Relaxed structures: amorphous Hf79Zr21 oxynitride with 7% N

A learned potential made each cell by melting and quenching, and DFT then relaxed it at 0 K.

A cell of the glass, with its volume free (Hf26N4O60Zr7), relaxed in r2SCAN+rVV10:
97
Lattice="10.6288 0 0 0 10.6288 0 0 0 10.6288" pbc="T T T"
O 8.437 6.329 0.228
O 2.734 10.621 0.163
O 8.522 9.151 0.405
O 5.8 9.702 0.596
O 9.236 3.711 0.813
O 1.403 3.878 0.757
O 4.335 3.796 0.995
Zr 7.616 0.122 1.119
Hf 0.464 2.093 1.479
Hf 9.951 5.553 1.486
Hf 5.649 7.822 1.524
N 2.343 8.139 1.688
Hf 3.102 5.314 1.808
O 9.233 1.36 1.965
O 10.064 7.512 2.225
Hf 3.072 10.188 2.158
O 6.587 4.141 2.33
O 1.2 5.713 2.532
O 4.153 1.139 2.561
O 6.825 1.641 2.638
O 1.383 0.714 2.67
Hf 8.349 3.161 2.677
O 4.695 6.326 2.702
O 7.139 7.294 2.664
Hf 4.938 2.891 2.801
O 4.717 9.022 2.867
O 10.506 3.451 2.971
O 7.903 9.869 3.06
O 8.665 5.281 3.182
O 2.997 3.879 3.28
Hf 1.2 7.728 3.34
Hf 8.751 8.169 3.518
Zr 6.633 5.538 3.861
O 2.485 9.383 4.094
Hf 1.157 4.357 4.276
O 2.646 6.758 4.436
O 10.49 9.003 4.387
Hf 7.855 0.703 4.474
Hf 4.217 7.994 4.538
O 5.445 3.897 4.575
O 8.228 2.72 4.709
Hf 1.383 0.386 4.806
O 0.311 6.261 4.869
O 9.941 0.758 5.12
O 1.256 2.47 5.13
O 5.906 7.09 5.09
O 6.123 1.354 5.37
O 8.425 7.579 5.459
O 3.184 1.134 5.56
O 5.133 9.408 5.698
O 7.443 5.041 5.819
O 10.232 4.195 5.926
O 2.294 4.657 6.133
N 7.89 10.09 6.074
Hf 6.59 3.201 6.169
Zr 9.276 5.884 6.352
Hf 1.831 6.636 6.4
Zr 10.027 2.299 6.503
Hf 6.724 8.374 6.529
Zr 9.944 9.299 6.511
Hf 4.728 0.498 6.608
O 1.223 10.022 6.595
O 3.641 7.465 6.696
Hf 2.75 2.817 6.795
O 0.028 7.423 7.068
O 4.867 2.582 7.241
N 8.087 2.36 7.505
O 1.13 2.032 7.602
O 9.898 0.392 7.849
Hf 7.863 0.309 8.084
O 6.122 7.352 8.107
O 8.45 8.858 8.142
O 5.904 10.244 8.123
O 3.279 0.448 8.185
O 8.621 6.21 8.242
O 2.115 6.243 8.352
O 5.252 5.005 8.46
Hf 4.204 6.744 8.58
O 10.336 3.983 8.744
O 2.941 3.494 8.835
Hf 1.193 0.288 8.85
Hf 7.022 5.861 9.414
Hf 1.417 4.657 9.546
O 3.701 8.459 9.509
N 0.546 9.055 9.497
Zr 8.831 2.935 9.568
Hf 4.836 3.401 9.691
Zr 9.448 7.934 9.7
Hf 4.485 10.412 9.746
O 7.013 3.863 9.801
O 8.045 1.072 9.996
O 5.277 1.564 10.067
O 0.239 1.542 10.199
O 0.373 6.391 10.442
Hf 1.946 7.848 10.384
O 3.045 5.923 10.493
O 5.563 6.721 10.516

A cell of the glass, with its volume free (Hf26N4O60Zr7), relaxed in r2SCAN+rVV10:
97
Lattice="10.5277 0 0 0 10.5277 0 0 0 10.5277" pbc="T T T"
O 8.624 4.013 0.297
O 7.897 9.628 0.532
O 5.505 8.459 0.581
O 7.266 1.626 0.713
O 10.474 8.668 0.687
O 0.953 3.594 0.804
O 10.031 0.817 0.969
Hf 2.648 4.808 1.004
O 4.313 6.149 1.012
O 3.431 2.806 1.109
Hf 1.371 1.53 1.297
Zr 6.945 3.545 1.309
Hf 6.062 10.511 1.351
Zr 1.758 8.358 1.642
Zr 9.989 4.754 1.731
O 1.603 6.245 1.944
O 9.162 6.456 2.107
O 2.246 10.287 2.104
Hf 9.325 9.709 2.196
Hf 5.378 7.098 2.372
O 4.664 0.778 2.61
O 6.59 5.491 2.575
O 8.584 3.422 2.798
O 7.533 0.297 2.99
O 5.95 2.996 2.991
O 3.363 4.578 2.952
O 5.672 9.054 2.988
O 3.377 7.827 3.059
O 0.218 8.555 3.097
O 1.76 2.235 3.179
Hf 3.89 2.588 3.255
O 10.077 0.544 3.546
O 0.36 4.853 3.584
O 8.225 8.392 3.646
Hf 3.773 9.837 3.773
Hf 9.753 7.012 3.899
Hf 8.491 1.802 4.093
Hf 2.725 6.045 4.158
Zr 6.362 4.495 4.448
O 4.975 6.327 4.394
Hf 6.889 9.502 4.668
O 2.006 9.602 4.733
Hf 1.154 0.986 4.799
O 3.326 1.241 4.779
O 1.026 6.823 4.893
O 4.657 3.601 5.01
O 10.115 2.458 5.154
O 9.048 5.503 5.284
O 7.414 3.014 5.451
Hf 0.234 4.26 5.462
N 4.832 9.141 5.478
N 8.016 0.366 5.708
O 2.307 4.534 5.696
O 9.722 8.019 6.022
O 3.061 7.01 6.141
O 7.124 8.108 6.228
Hf 1.301 8.411 6.214
Hf 5.102 7.171 6.312
O 5.306 1.072 6.361
O 6.499 5.604 6.415
O 0.269 10.358 6.424
Zr 3.684 2.63 6.541
O 1.633 2.006 6.553
Hf 8.355 6.585 6.847
Hf 7.039 1.708 7.074
Hf 8.994 9.652 7.154
Hf 4.393 10.049 7.305
O 0.329 4.704 7.485
O 2.463 9.56 7.51
Hf 2.335 5.466 7.684
O 5.435 3.034 7.811
O 1.157 7.225 7.931
O 3.493 1.178 8.047
O 4.443 5.957 7.962
Hf 1.32 0.797 8.202
O 8.22 5.076 8.18
O 2.989 3.619 8.269
O 5.128 8.463 8.287
N 7.453 10.474 8.41
N 8.716 7.854 8.534
O 8.041 2.609 8.641
Zr 6.233 4.772 8.58
O 10.213 10.083 8.845
O 10.419 2.111 9.006
Hf 9.702 4.025 9.069
Hf 10.51 7.635 9.517
Zr 7.011 8.59 9.47
O 6.32 6.56 9.568
Hf 4.084 2.235 9.727
O 2.653 5.71 9.714
Hf 8.737 0.982 9.825
Hf 4.174 7.18 9.795
O 2.196 1.209 10.045
O 10.342 5.752 10.11
O 5.067 0.622 10.244
O 5.557 3.798 10.298
O 2.552 8.26 10.33

A cell of the glass, with its volume free (Hf28N6O61Zr7), relaxed in r2SCAN+rVV10:
102
Lattice="10.8267 0 0 0 10.8267 0 0 0 10.8267" pbc="T T T"
O 2.277 10.695 0.347
O 8.739 7.933 0.424
O 3.214 5.338 0.498
O 10.175 5.274 0.477
O 0.699 8.717 0.544
Hf 6.656 1.705 0.684
O 8.872 1.748 0.715
Zr 1.3 4.352 0.947
Hf 7.98 4.968 1.038
Hf 3.392 1.616 1.125
O 3.746 8.422 1.091
O 5.012 2.908 1.214
O 7.411 10.615 1.198
Zr 10.315 7.194 1.413
O 6.218 5.728 1.489
O 0.521 2.833 2.026
Hf 4.551 4.751 1.98
Hf 1.51 9.943 2.133
O 1.1 6.013 2.195
O 6.501 8.538 2.327
O 2.871 3.517 2.433
Hf 9.669 1.943 2.55
N 8.888 6.225 2.626
N 8.372 3.648 2.747
O 2.521 0.872 2.789
O 6.499 1.517 2.784
O 10.758 0.1 2.946
Hf 4.58 8.196 2.883
O 0.191 8.348 3.077
O 3.642 6.311 3.196
Zr 6.993 10.389 3.199
O 2.649 8.818 3.381
O 4.944 10.091 3.636
Hf 7.659 7.415 3.659
O 8.61 9.17 3.675
O 5.494 4.343 3.815
Hf 1.649 7.071 3.884
Hf 1.968 2.605 3.987
Zr 6.925 2.929 4.219
Hf 9.469 4.931 4.204
O 8.664 1.316 4.362
O 10.783 3.037 4.42
O 5.769 7.16 4.351
Hf 10.356 9.628 4.725
O 0.431 5.654 4.826
Hf 4.576 5.741 5.195
O 8.653 6.561 5.242
N 2.865 4.054 5.261
O 6.791 10.287 5.29
O 2.971 1.414 5.423
Hf 4.793 0.009 5.54
O 5.549 1.916 5.522
O 8.401 3.713 5.509
O 2.72 6.63 5.579
O 0.878 8.439 5.602
O 0.225 0.524 5.724
Hf 9.742 2.209 6.046
O 3.138 9.783 6.025
O 9.07 9.117 6.252
O 5.439 4.58 6.539
Hf 1.405 5.064 6.53
Hf 4.076 2.987 6.601
O 4.734 7.36 6.767
Hf 1.889 0.295 6.938
O 0.517 3.202 7.114
Hf 2.827 8.069 7.075
Zr 7.554 10.282 7.131
Hf 9.042 7.294 7.225
O 8.795 1.006 7.372
O 10.253 5.648 7.43
N 5.47 10.335 7.534
O 7.291 6.269 7.595
O 1.888 6.493 7.91
N 3.188 1.501 8.019
O 2.947 4.144 7.991
O 5.607 2.836 8.265
O 8.673 3.381 8.318
Hf 5.835 7.497 8.439
O 7.667 8.628 8.383
O 2.112 9.582 8.397
Hf 6.833 4.43 8.546
O 0.514 0.828 8.596
O 10.379 8.096 8.594
Hf 5.136 1.03 8.826
Hf 1.611 2.675 8.898
O 3.73 7.773 9.066
Hf 9.974 4.749 9.225
O 5.292 5.666 9.228
Zr 3.194 5.716 9.35
Hf 9.194 1.572 9.435
O 7.174 0.833 9.538
Zr 0.36 9.551 9.537
O 1.253 4.818 9.684
O 8.212 5.531 9.808
O 9.392 10.4 9.874
O 10.615 2.916 9.954
O 5.81 8.755 10.116
Hf 3.843 9.457 10.35
Hf 7.701 9.379 10.522
O 7.122 3.473 10.596
O 2.401 2.753 10.72
N 4.81 0.538 10.811

A cell of the glass, with its volume free (Hf26N4O60Zr7), relaxed in r2SCAN+rVV10:
97
Lattice="10.622 0 0 0 10.622 0 0 0 10.622" pbc="T T T"
Hf 10.099 5.64 0.149
O 9.019 7.521 0.412
Hf 9.579 9.591 0.386
Hf 2.866 2.328 0.497
O 3.16 7.997 0.495
Hf 2.63 6.055 0.717
O 7.082 1.246 0.821
O 6.176 8.006 0.99
Hf 2.132 9.731 1.188
O 4.538 10.226 1.151
Zr 8.336 2.944 1.259
O 2.097 4.012 1.387
N 6.485 4.36 1.37
O 0.775 6.368 1.548
Hf 7.312 6.346 1.69
Hf 6.519 10.169 1.701
O 9.061 5.085 1.815
O 2.312 1.052 1.946
O 0.268 9.991 1.855
O 9.952 2.06 2.04
O 8.454 9.988 2.251
O 4.202 2.732 2.412
O 3.521 5.974 2.521
O 2.857 9.372 3.046
Hf 5.873 3.687 3.217
Hf 2.66 4.055 3.335
Hf 10.264 6.236 3.319
O 8.435 7.093 3.262
Zr 3.709 0.722 3.395
Zr 9.698 0.679 3.392
N 7.652 2.718 3.372
O 5.759 0.247 3.493
O 6.378 5.689 3.566
O 6.021 8.218 3.85
O 0.599 7.761 3.943
Hf 4.58 6.811 4.037
O 0.951 4.757 4.1
O 2.433 2.347 4.345
O 4.111 4.775 4.595
Hf 1.79 8.969 4.868
N 0.35 10.578 4.93
O 8.202 0.401 4.985
Hf 6.598 9.696 5.024
O 3.067 0.053 5.148
O 9.899 2.495 5.057
O 5.638 2.794 5.135
O 9.434 5.696 5.191
Hf 7.632 6.602 5.236
Zr 7.705 2.409 5.397
O 3.404 7.751 5.354
O 8.186 8.544 5.634
Hf 1.617 1.332 5.899
Hf 10.619 4.193 5.853
O 5.624 6.474 5.872
O 7.343 4.41 6.141
Hf 5.173 4.415 6.411
O 5.425 9.426 6.511
Zr 9.6 9.882 6.568
N 1.043 8.751 6.919
O 1.362 3.149 6.951
O 0.93 5.639 7.109
Hf 4.502 7.732 7.166
O 2.912 0.728 7.439
O 3.67 5.847 7.367
O 7.733 6.621 7.355
O 6.352 1.855 7.483
O 3.865 3.288 7.477
O 9.42 3.456 7.53
O 8.436 0.449 7.631
O 0.385 0.712 7.643
Hf 4.574 1.489 8.183
Hf 2.402 4.576 8.205
Hf 7.969 4.745 8.177
Hf 0.409 7.266 8.193
O 9.384 8.553 8.242
O 5.956 4.739 8.254
Zr 1.801 10.013 8.485
O 3.402 8.702 8.589
O 5.79 7.759 8.813
Zr 10.473 2.33 8.907
O 9.496 6.06 8.875
Hf 7.381 0.911 9.243
Hf 7.793 7.618 9.173
O 5.475 10.613 9.237
O 1.703 2.955 9.525
O 7.442 3.021 9.642
O 1.348 5.985 9.639
O 9.514 0.888 10.048
O 4.585 2.415 10.039
O 0.739 8.95 10.014
O 3.777 4.983 10.058
O 7.352 5.783 10.102
O 2.462 0.413 10.18
Hf 5.688 4.169 10.151
Hf 4.792 8.88 10.186
O 7.644 9.593 10.157
O 9.818 3.71 10.34

A cell of the glass, with its volume free (Hf26N4O60Zr7), relaxed in r2SCAN+rVV10:
97
Lattice="10.7452 0 0 0 10.7452 0 0 0 10.7452" pbc="T T T"
O 3.222 1.53 0.006
Hf 4.017 8.16 0.045
O 10.226 2.855 0.14
Zr 7.068 10.267 0.058
O 0.694 0.301 0.2
Hf 1.388 2.367 0.402
O 2.351 4.182 0.453
O 2.184 7.118 0.455
Hf 8.915 4.281 0.746
O 7.674 6.13 0.715
O 10.393 5.649 0.839
O 8.284 8.789 0.837
Zr 4.637 1.089 1.356
Hf 10.083 9.98 1.382
O 7.113 3.608 1.493
O 4.165 9.762 1.5
Hf 5.481 4.85 1.649
O 4.572 6.853 1.601
O 6.6 0.704 1.715
O 4.68 2.982 2.056
Hf 2.373 6.21 2.263
O 1.474 1.999 2.396
Zr 8.122 7.325 2.446
O 9.396 3.184 2.486
O 1.091 9.819 2.563
O 9.284 0.658 2.742
Hf 7.65 2.115 2.783
O 3.764 4.983 3.06
N 9.58 8.674 3.05
O 3.71 1.044 3.202
O 6.432 5.98 3.16
O 0.639 6.471 3.229
Hf 3.005 9.883 3.164
N 2.906 7.807 3.406
O 6.846 8.578 3.362
Hf 3.105 3.072 3.467
Hf 10.698 2.283 3.748
O 8.884 5.913 3.746
Zr 5.065 7.53 3.732
O 1.224 3.978 3.822
Hf 0.636 8.352 4.059
O 7.139 3.461 4.232
Hf 8.582 10.01 4.406
O 4.618 9.48 4.548
O 7.383 1.04 4.572
Hf 10.636 5.347 4.809
O 9.678 3.509 5.009
Hf 7.334 5.297 4.976
O 2.007 9.901 5.104
O 9.796 0.981 5.229
O 3.965 3.076 5.213
O 5.793 6.627 5.531
O 10.225 9.351 5.457
O 0.654 7.097 5.701
O 1.274 1.941 5.843
Zr 8.216 2.382 5.929
O 7.543 9.471 6.007
O 8.958 5.67 6.244
Hf 0.554 0.069 6.318
O 1.277 4.821 6.325
Zr 3.788 9.721 6.316
O 3.397 7.715 6.477
N 6.895 3.912 6.796
Hf 4.859 3.256 6.875
O 4.995 0.847 7.159
Hf 1.881 6.598 7.165
Hf 1.301 3.171 7.406
O 4.118 5.138 7.362
Hf 5.147 6.929 7.489
Hf 6.835 10.36 7.513
O 9.854 3.243 7.595
O 5.249 8.995 7.605
O 2.339 10.665 7.6
O 7.988 1.288 7.71
Hf 8.371 4.851 8.005
O 10.457 0.036 8.159
N 3.375 2.885 8.328
O 6.873 6.373 8.398
O 1.089 7.935 8.426
O 1.498 5.311 8.83
Hf 3.748 0.863 8.908
O 7.762 9.373 8.964
O 0.937 2.091 9.077
O 9.379 6.341 9.137
Hf 9.558 1.843 9.2
O 3.899 6.842 9.164
Hf 1.048 9.789 9.371
Hf 3.441 4.719 9.513
O 8.283 3.617 9.634
O 3.048 9.704 9.789
O 5.504 0.532 9.927
Zr 7.801 7.468 9.86
Hf 0.466 6.65 10.114
O 5.12 4.69 10.477
O 5.968 8.391 10.458
O 8.779 0.527 10.636
O 10.665 8.592 10.615

A cell of the glass, with its volume free (Hf26N4O60Zr7), relaxed in r2SCAN+rVV10:
97
Lattice="10.6653 0 0 0 10.6653 0 0 0 10.6653" pbc="T T T"
Hf 8.33 2.61 0.268
Hf 0.974 1.038 0.547
Hf 1.35 5.887 0.47
O 10.192 2.37 0.641
Hf 7.123 5.915 0.629
O 5.666 10.18 0.862
O 3.151 9.532 1.093
Zr 4.881 8.204 1.183
O 4.881 2.582 1.324
Hf 9.84 8.331 1.356
O 0.571 9.991 1.543
O 7.49 4.055 1.635
O 2.777 4.425 1.579
O 8.383 9.647 1.562
Hf 4.116 0.683 1.71
O 5.326 6.156 1.747
O 0.207 4.84 1.778
N 8.609 6.623 1.805
O 2.265 6.969 1.865
O 7.688 1.631 1.967
O 2.041 1.741 2.097
Hf 9.094 4.898 2.807
Zr 6.178 2.933 2.868
Hf 1.394 3.426 2.936
Zr 1.988 8.934 2.93
Hf 3.676 5.889 2.979
O 0.109 7.85 3.122
O 4.03 7.954 3.098
O 6.345 8.867 3.056
Hf 7.443 10.578 3.073
O 5.681 1.066 3.41
O 3.381 10.502 3.379
O 10.223 3.138 3.712
O 4.875 4.27 3.829
O 2.06 5.054 4.017
O 7.568 3.954 4.111
O 1.045 10.21 4.381
O 2.526 2.567 4.505
O 8.8 10.459 4.45
O 9.588 5.483 4.679
O 2.135 7.763 4.713
Hf 5.41 8.244 4.653
Hf 0.327 6.881 4.913
Hf 2.652 0.625 5.102
O 4.345 6.342 5.11
O 6.872 6.954 5.405
Hf 6.355 4.983 5.467
Zr 9.335 3.366 5.649
Zr 3.175 4.235 5.635
O 3.88 9.307 5.759
Hf 10.268 10.333 5.831
O 6.465 9.36 5.979
O 10.464 8.274 6.192
O 5.008 3.748 6.346
O 1.46 5.877 6.369
O 9.316 1.49 6.477
O 3.874 1.096 6.603
N 7.69 3.926 6.634
Zr 2.98 7.471 6.558
O 1.316 0.576 6.697
O 2.201 3.197 7.017
Hf 5.103 10.288 7.242
O 10.275 4.128 7.299
Hf 6.952 7.689 7.338
O 6.311 1.325 7.42
O 3.464 5.615 7.554
O 4.875 7.874 7.636
O 8.824 6.976 7.782
O 9.491 9.89 7.771
N 6.477 5.684 7.906
Hf 8.134 0.816 8.036
Hf 5.991 3.365 8.085
O 1.764 8.162 8.103
Hf 1.482 4.696 8.184
Hf 8.663 4.989 8.249
Zr 2.514 1.398 8.273
O 6.888 9.665 8.421
Hf 10.33 8.123 8.485
O 3.694 10.224 8.702
O 4.257 2.564 8.782
O 7.851 2.801 8.898
Hf 4.712 6.243 9.06
O 0.157 5.84 9.251
O 1.148 0.029 9.452
O 1.654 2.96 9.518
O 2.774 5.215 9.84
Hf 2.422 9.119 9.829
O 5.375 4.495 9.975
O 8.194 0.686 10.061
O 9.091 8.494 10.053
O 8.422 4.771 10.201
O 3.725 7.608 10.217
N 6.352 7.607 10.36
Hf 7.331 9.483 10.423
O 3.08 1.279 10.649
Hf 3.606 3.361 10.551
O 0.794 7.879 10.586
